Relaxed structures: Ag(111) on ZrO2(−111) (baddeleyite structure)

The metal film is strained to fit the substrate, and the learned potential PET-MAD placed it. DFT then relaxed the substrate's upper half and the film's two nearest planes, with the rest of the film rigid.

The substrate's slab alone (72 O and 36 Zr atoms), relaxed in r2SCAN+rVV10:
108
Lattice="-3.4999 6.5657 0 -16.7639 -6.5657 0 0 0 28.9774" pbc="T T F"
O -15.036 -4.994 5.5
O -11.781 1.572 5.5
O -5.027 1.572 5.5
O -12.062 -4.118 5.937
O -8.807 2.448 5.937
O -2.052 2.448 5.937
O -13.54 -0.765 6.017
O -6.785 -0.765 6.017
O -3.531 5.801 6.017
Zr -16.807 -5.068 6.373
O -16.651 -2.932 6.358
O -9.896 -2.932 6.358
Zr -13.553 1.498 6.373
Zr -6.798 1.498 6.373
O -6.641 3.634 6.358
Zr -18.663 -2.159 6.643
Zr -11.909 -2.158 6.643
Zr -8.654 4.407 6.643
O -17.293 -0.566 6.698
O -10.539 -0.566 6.698
O -3.784 -0.566 6.698
Zr -13.665 -5.064 6.938
Zr -15.328 -1.451 6.913
Zr -8.573 -1.451 6.913
Zr -10.41 1.501 6.938
Zr -3.656 1.501 6.938
Zr -5.319 5.115 6.913
O -13.868 -2.895 7.44
O -10.614 3.671 7.44
O -3.859 3.671 7.44
O -15.164 0.525 7.634
O -8.409 0.525 7.634
O -1.655 0.525 7.634
O -15.634 -5.116 7.989
O -12.379 1.45 7.989
O -5.624 1.45 7.989
O -18.417 -2.476 8.623
O -11.662 -2.476 8.623
O -8.408 4.09 8.623
O -15.614 -1.76 9.001
O -8.859 -1.76 9.001
O -5.605 4.805 9.001
O -13.394 -4.858 9.226
O -10.139 1.708 9.226
O -3.384 1.708 9.226
Zr -13.639 -2.649 9.546
Zr -6.884 -2.649 9.546
Zr -3.63 3.917 9.546
O -13.421 -0.604 9.634
O -6.667 -0.604 9.634
O -3.412 5.962 9.634
Zr -15.389 0.289 9.808
Zr -8.634 0.289 9.808
Zr -1.88 0.289 9.808
Zr -15.375 -5.611 9.969
Zr -12.12 0.954 9.969
Zr -5.365 0.954 9.969
O -17.344 -4.694 10.137
O -14.09 1.872 10.137
O -7.335 1.872 10.137
Zr -17.142 -2.643 10.245
Zr -10.387 -2.643 10.245
Zr -7.132 3.922 10.245
O -17.346 -0.462 10.552
O -10.591 -0.462 10.552
O -3.837 -0.462 10.552
O -15.15 -3.553 10.78
O -11.896 3.013 10.78
O -5.141 3.013 10.78
O -12.351 -2.826 11.163
O -9.097 3.739 11.163
O -2.342 3.739 11.163
O -15.123 -0.193 11.793
O -8.368 -0.193 11.793
O -1.614 -0.193 11.793
O -15.589 -5.844 12.139
O -12.335 0.722 12.139
O -5.58 0.722 12.139
O -16.896 -2.414 12.352
O -10.141 -2.414 12.352
O -6.887 4.152 12.352
Zr -15.429 -3.862 12.861
Zr -17.088 -0.248 12.851
Zr -10.333 -0.248 12.851
Zr -3.579 -0.248 12.851
Zr -12.174 2.703 12.861
Zr -5.42 2.703 12.861
O -13.465 -4.746 13.087
Zr -12.097 -3.151 13.143
O -10.211 1.82 13.087
O -3.456 1.82 13.087
Zr -8.843 3.414 13.143
Zr -2.088 3.414 13.143
O -14.11 -2.38 13.422
O -7.355 -2.38 13.422
Zr -13.947 -0.242 13.407
Zr -7.192 -0.243 13.407
O -4.1 4.185 13.422
Zr -3.937 6.323 13.407
O -17.215 -4.553 13.759
O -13.961 2.013 13.759
O -7.206 2.013 13.759
O -18.699 -1.191 13.851
O -11.944 -1.191 13.851
O -5.189 -1.191 13.851
O -15.719 -0.316 14.286
O -8.964 -0.316 14.286
O -2.21 -0.316 14.286

The strained film alone (72 Ag atoms), relaxed in r2SCAN+rVV10:
72
Lattice="-3.4999 6.5657 0 -16.7639 -6.5657 0 0 0 28.9774" pbc="T T F"
Ag -14.649 -5.227 16.657
Ag -11.855 -4.132 16.657
Ag -16.747 -3.403 16.657
Ag -9.061 -3.038 16.657
Ag -13.953 -2.309 16.657
Ag -6.268 -1.944 16.657
Ag -18.845 -1.579 16.657
Ag -11.159 -1.214 16.657
Ag -3.474 -0.85 16.657
Ag -16.051 -0.485 16.657
Ag -8.365 -0.12 16.657
Ag -0.68 0.245 16.657
Ag -13.257 0.609 16.657
Ag -5.571 0.974 16.657
Ag -10.463 1.704 16.657
Ag -2.778 2.068 16.657
Ag -7.669 2.798 16.657
Ag -4.875 3.892 16.657
Ag -15.04 -3.56 18.968
Ag -12.245 -2.465 18.968
Ag -17.137 -1.736 18.968
Ag -9.451 -1.371 18.968
Ag -14.344 -0.641 18.968
Ag -6.658 -0.277 18.968
Ag -19.235 0.088 18.968
Ag -11.55 0.453 18.968
Ag -3.864 0.818 18.968
Ag -16.441 1.182 18.968
Ag -8.755 1.547 18.968
Ag -1.07 1.912 18.968
Ag -13.647 2.277 18.968
Ag -5.962 2.641 18.968
Ag -10.854 3.371 18.968
Ag -3.167 3.736 18.968
Ag -8.059 4.465 18.968
Ag -5.266 5.559 18.968
Ag -16.132 -4.804 21.274
Ag -13.338 -3.71 21.274
Ag -18.23 -2.981 21.274
Ag -10.544 -2.616 21.274
Ag -15.436 -1.886 21.274
Ag -7.75 -1.521 21.274
Ag -12.642 -0.792 21.274
Ag -4.956 -0.427 21.274
Ag -17.534 -0.063 21.274
Ag -9.848 0.302 21.274
Ag -2.162 0.667 21.274
Ag -14.74 1.032 21.274
Ag -7.054 1.397 21.274
Ag -11.946 2.126 21.274
Ag -4.26 2.491 21.274
Ag -9.152 3.22 21.274
Ag -6.358 4.315 21.274
Ag -3.564 5.409 21.274
Ag -14.501 -5.047 23.627
Ag -11.707 -3.953 23.627
Ag -16.599 -3.224 23.627
Ag -8.913 -2.859 23.627
Ag -13.805 -2.129 23.627
Ag -6.119 -1.765 23.627
Ag -18.697 -1.4 23.627
Ag -11.011 -1.035 23.627
Ag -3.325 -0.67 23.627
Ag -15.903 -0.306 23.627
Ag -8.217 0.059 23.627
Ag -0.531 0.424 23.627
Ag -13.109 0.789 23.627
Ag -5.423 1.153 23.627
Ag -10.315 1.883 23.627
Ag -2.629 2.248 23.627
Ag -7.521 2.977 23.627
Ag -4.727 4.072 23.627
